Relaxed structures: R-3m KErS2(10-14) on Fm-3m Rb2Se(110)

4 cells of KErS2(10-14) on 3 of Rb2Se(110), with [1-210] along [001]; the film is strained by +0.4% and −1.4% in the plane and +0.5% along its normal. The learned potential PET-MAD placed the film on the substrate, for up to three pairs of terminations. DFT then relaxed up to 6 Å on each side of the interface, with the rest of the substrate held and the rest of the film rigid, and the same atoms of each slab alone.

The interface (28 Er, 28 K, 42 Rb, 56 S and 21 Se atoms), relaxed in r2SCAN+rVV10:
175
Lattice="0 7.9927 0 -16.955 0 0 0 0 51.2" pbc="T T F"
Rb -14.136 1.882 6.579
Rb -8.485 1.882 6.579
Rb -2.833 1.882 6.579
Rb -14.135 6.105 6.578
Rb -8.483 6.105 6.578
Rb -2.832 6.105 6.578
Se -11.315 7.99 6.786
Se -5.664 7.99 6.786
Se -0.012 7.99 6.786
Se -14.137 3.995 9.335
Se -8.485 3.995 9.335
Se -2.834 3.995 9.335
Rb -11.306 2.016 9.484
Rb -5.654 2.016 9.484
Rb -0.003 2.016 9.484
Rb -11.308 5.972 9.489
Rb -5.657 5.972 9.489
Rb -0.005 5.972 9.489
Se -11.303 0 12.264
Se -5.652 0 12.264
Se 0 0 12.264
Rb -14.129 1.998 12.264
Rb -8.477 1.998 12.264
Rb -2.826 1.998 12.264
Rb -14.129 5.994 12.264
Rb -8.477 5.994 12.264
Rb -2.826 5.994 12.264
Rb -11.303 1.998 15.09
Rb -5.652 1.998 15.09
Rb 0 1.998 15.09
Se -14.129 3.996 15.09
Se -8.477 3.996 15.09
Se -2.826 3.996 15.09
Rb -11.303 5.994 15.09
Rb -5.652 5.994 15.09
Rb 0 5.994 15.09
Se -11.303 0 17.916
Se -5.652 0 17.916
Se 0 0 17.916
Rb -14.129 1.998 17.916
Rb -8.477 1.998 17.916
Rb -2.826 1.998 17.916
Rb -14.129 5.994 17.916
Rb -8.477 5.994 17.916
Rb -2.826 5.994 17.916
Rb -5.633 5.897 20.542
Rb -5.603 2.059 20.566
Se -8.531 3.993 20.649
Se -2.775 4 20.686
Rb -0.028 2.011 20.789
Rb -0.051 6.029 20.782
Rb -11.323 2.01 20.885
Rb -11.306 6.02 20.891
Se -14.16 4.029 20.961
Se -5.521 7.952 23.116
Rb -8.234 1.902 23.317
Rb -8.267 6.056 23.354
Rb -2.99 2.034 23.503
Rb -2.92 5.967 23.517
Se -0.302 0.052 23.645
Se -11.072 0.044 23.844
Rb -14.304 1.967 23.779
Rb -14.304 6.101 23.794
K -5.406 0.093 26.387
Er -0.858 0.093 26.541
S -7.935 2.112 26.479
S -7.936 6.089 26.517
Er -9.808 0.093 26.608
S -16.112 2.167 26.613
S -16.108 6.02 26.638
K -5.384 4.116 26.719
S -2.811 2.13 26.826
S -2.806 6.061 26.838
K -13.749 0.097 26.877
S -11.506 2.186 27.018
K -13.807 4.089 27.007
Er -0.933 4.094 27.04
S -11.509 5.998 27.026
Er -9.599 4.095 27.056
S -9.624 0.101 29.413
S -1.091 0.102 29.395
K -7.175 2.056 29.604
Er -2.935 2.058 29.629
S -9.559 4.093 29.624
S -1.089 4.094 29.599
K -7.178 6.143 29.623
Er -2.932 6.134 29.631
K -15.655 2.073 29.732
Er -11.426 2.074 29.712
K -15.654 6.124 29.738
Er -11.426 6.118 29.714
S -4.769 0.101 29.831
S -4.761 4.099 29.841
S -13.271 0.102 29.91
S -13.263 4.098 29.945
S -11.358 2.08 32.403
S -2.88 2.08 32.403
S -11.358 6.076 32.403
S -2.88 6.076 32.403
Er -13.226 0.118 32.607
K -8.989 0.12 32.608
Er -4.748 0.118 32.607
K -0.512 0.12 32.608
Er -13.226 4.115 32.607
K -8.989 4.117 32.608
Er -4.748 4.115 32.607
K -0.512 4.117 32.608
S -15.097 2.158 32.813
S -6.62 2.158 32.813
S -15.097 6.155 32.813
S -6.62 6.155 32.813
S -13.174 0.081 35.331
S -4.697 0.081 35.331
S -13.174 4.078 35.331
S -4.697 4.078 35.331
Er -15.042 2.116 35.535
K -10.806 2.118 35.536
Er -6.565 2.116 35.535
K -2.328 2.118 35.536
Er -15.042 6.113 35.535
K -10.806 6.115 35.536
Er -6.565 6.113 35.535
K -2.328 6.115 35.536
S -16.914 0.16 35.741
S -8.436 0.16 35.741
S -16.914 4.156 35.741
S -8.436 4.156 35.741
S -14.991 2.08 38.259
S -6.513 2.08 38.259
S -14.991 6.076 38.259
S -6.513 6.076 38.259
Er -16.859 0.118 38.463
K -12.622 0.12 38.464
Er -8.381 0.118 38.463
K -4.145 0.12 38.464
Er -16.859 4.115 38.463
K -12.622 4.117 38.464
Er -8.381 4.115 38.463
K -4.145 4.117 38.464
S -10.253 2.158 38.669
S -1.775 2.158 38.669
S -10.253 6.155 38.669
S -1.775 6.155 38.669
S -16.841 0.134 41.247
S -8.364 0.134 41.247
S -16.841 4.13 41.247
S -8.364 4.13 41.247
K -14.501 2.132 41.441
Er -10.2 2.131 41.441
K -6.024 2.132 41.441
Er -1.723 2.131 41.441
K -14.501 6.129 41.441
Er -10.2 6.127 41.441
K -6.024 6.129 41.441
Er -1.723 6.127 41.441
S -12.108 0.135 41.521
S -3.631 0.135 41.521
S -12.108 4.131 41.521
S -3.631 4.131 41.521
Er -12.21 0.133 44.168
Er -3.733 0.133 44.168
S -10.302 2.134 44.194
S -1.825 2.134 44.194
Er -12.21 4.13 44.168
Er -3.733 4.13 44.168
S -10.302 6.13 44.194
S -1.825 6.13 44.194
K -16.36 0.136 44.567
K -7.883 0.136 44.567
S -13.94 2.132 44.564
S -5.462 2.132 44.564
K -16.36 4.132 44.567
K -7.883 4.132 44.567
S -13.94 6.129 44.564
S -5.462 6.129 44.564

The strained slab of R-3m KErS2(10-14) alone (28 Er, 28 K and 56 S atoms), relaxed in r2SCAN+rVV10:
112
Lattice="0 7.9927 0 -16.955 0 0 0 0 32" pbc="T T F"
K -13.803 0.113 7.008
K -5.325 0.113 7.008
S -16.267 2.111 7.035
S -7.789 2.111 7.036
K -13.803 4.109 7.012
K -5.325 4.109 7.013
S -16.266 6.107 7.036
S -7.789 6.107 7.036
S -11.369 2.11 7.417
S -2.892 2.11 7.417
S -11.369 6.107 7.417
S -2.892 6.107 7.417
Er -9.493 0.112 7.452
Er -1.015 0.112 7.452
Er -9.493 4.109 7.452
Er -1.015 4.109 7.452
S -9.588 0.112 10.048
S -1.11 0.112 10.048
S -9.588 4.108 10.048
S -1.11 4.108 10.048
K -15.642 2.113 10.139
Er -11.468 2.11 10.143
K -7.164 2.112 10.139
Er -2.99 2.11 10.143
K -15.642 6.109 10.14
Er -11.467 6.106 10.143
K -7.165 6.109 10.139
Er -2.99 6.106 10.143
S -13.279 0.113 10.332
S -4.801 0.113 10.332
S -13.279 4.11 10.332
S -4.801 4.11 10.332
S -11.396 2.089 12.874
S -2.918 2.089 12.874
S -11.396 6.085 12.874
S -2.918 6.085 12.874
Er -13.264 0.128 13.078
K -9.027 0.13 13.078
Er -4.786 0.128 13.078
K -0.549 0.13 13.078
Er -13.264 4.124 13.078
K -9.027 4.126 13.078
Er -4.786 4.124 13.078
K -0.549 4.126 13.078
S -15.135 2.168 13.283
S -6.658 2.168 13.283
S -15.135 6.164 13.283
S -6.658 6.164 13.283
S -13.212 0.091 15.802
S -4.735 0.091 15.802
S -13.212 4.087 15.802
S -4.735 4.087 15.802
Er -15.08 2.126 16.006
K -10.844 2.128 16.006
Er -6.603 2.126 16.006
K -2.366 2.128 16.006
Er -15.08 6.122 16.006
K -10.844 6.124 16.006
Er -6.603 6.122 16.006
K -2.366 6.124 16.006
S -16.952 0.17 16.211
S -8.474 0.17 16.211
S -16.952 4.166 16.211
S -8.474 4.166 16.211
S -15.029 2.089 18.73
S -6.551 2.089 18.73
S -15.029 6.085 18.73
S -6.551 6.085 18.73
Er -16.897 0.128 18.934
K -12.66 0.13 18.934
Er -8.419 0.128 18.934
K -4.183 0.13 18.934
Er -16.897 4.124 18.934
K -12.66 4.126 18.934
Er -8.419 4.124 18.934
K -4.183 4.126 18.934
S -10.291 2.168 19.139
S -1.813 2.168 19.139
S -10.291 6.164 19.139
S -1.813 6.164 19.139
S -16.879 0.144 21.718
S -8.401 0.144 21.718
S -16.879 4.14 21.718
S -8.401 4.14 21.718
K -14.539 2.142 21.911
Er -10.238 2.14 21.912
K -6.062 2.142 21.911
Er -1.761 2.14 21.912
K -14.539 6.138 21.911
Er -10.238 6.137 21.912
K -6.062 6.138 21.911
Er -1.761 6.137 21.912
S -12.146 0.144 21.991
S -3.668 0.144 21.991
S -12.146 4.141 21.991
S -3.668 4.141 21.991
Er -12.248 0.143 24.639
Er -3.771 0.143 24.639
Er -12.248 4.139 24.639
Er -3.771 4.139 24.639
S -10.34 2.143 24.664
S -1.862 2.143 24.664
S -10.34 6.14 24.664
S -1.862 6.14 24.664
K -16.398 0.145 25.037
K -7.921 0.145 25.037
S -13.978 2.142 25.035
S -5.5 2.142 25.035
K -16.398 4.142 25.037
K -7.921 4.142 25.037
S -13.978 6.138 25.035
S -5.5 6.138 25.035
